Relaxed structures: P63/mmc Re(0001) on Fm-3m Al(111)

1 cell of Re(0001) on 1 of Al(111), with [1-210] along [10-1]; the film is strained by +2.2% and +2.2% in the plane and −1.4% along its normal. The learned potential PET-MAD placed the film on the substrate, for up to three pairs of terminations. DFT then relaxed up to 6 Å on each side of the interface, with the rest of the substrate held and the rest of the film rigid, and the same atoms of each slab alone.

The interface (Al6Re6), relaxed in r2SCAN+rVV10:
12
Lattice="2.8127 0 0 -1.4063 2.4359 0 0 0 38.4" pbc="T T F"
Al 1.405 0.803 7.004
Al 0.002 1.62 9.323
Al 0 0 11.619
Al 1.406 0.812 13.916
Al -0.003 1.625 16.209
Al 2.799 0.006 18.534
Re 1.39 0.82 20.681
Re 2.798 0.007 22.772
Re 1.384 0.823 25.064
Re 2.791 0.01 27.183
Re 1.385 0.823 29.426
Re 2.79 0.011 31.487

The strained slab of P63/mmc Re(0001) alone (Re6), relaxed in r2SCAN+rVV10:
6
Lattice="2.8127 0 0 -1.4063 2.4359 0 0 0 24" pbc="T T F"
Re 1.396 0.812 6.62
Re 2.799 0.002 8.671
Re 1.414 0.801 10.961
Re 1.405 2.43 13.08
Re 1.405 0.807 15.322
Re 1.404 2.43 17.384
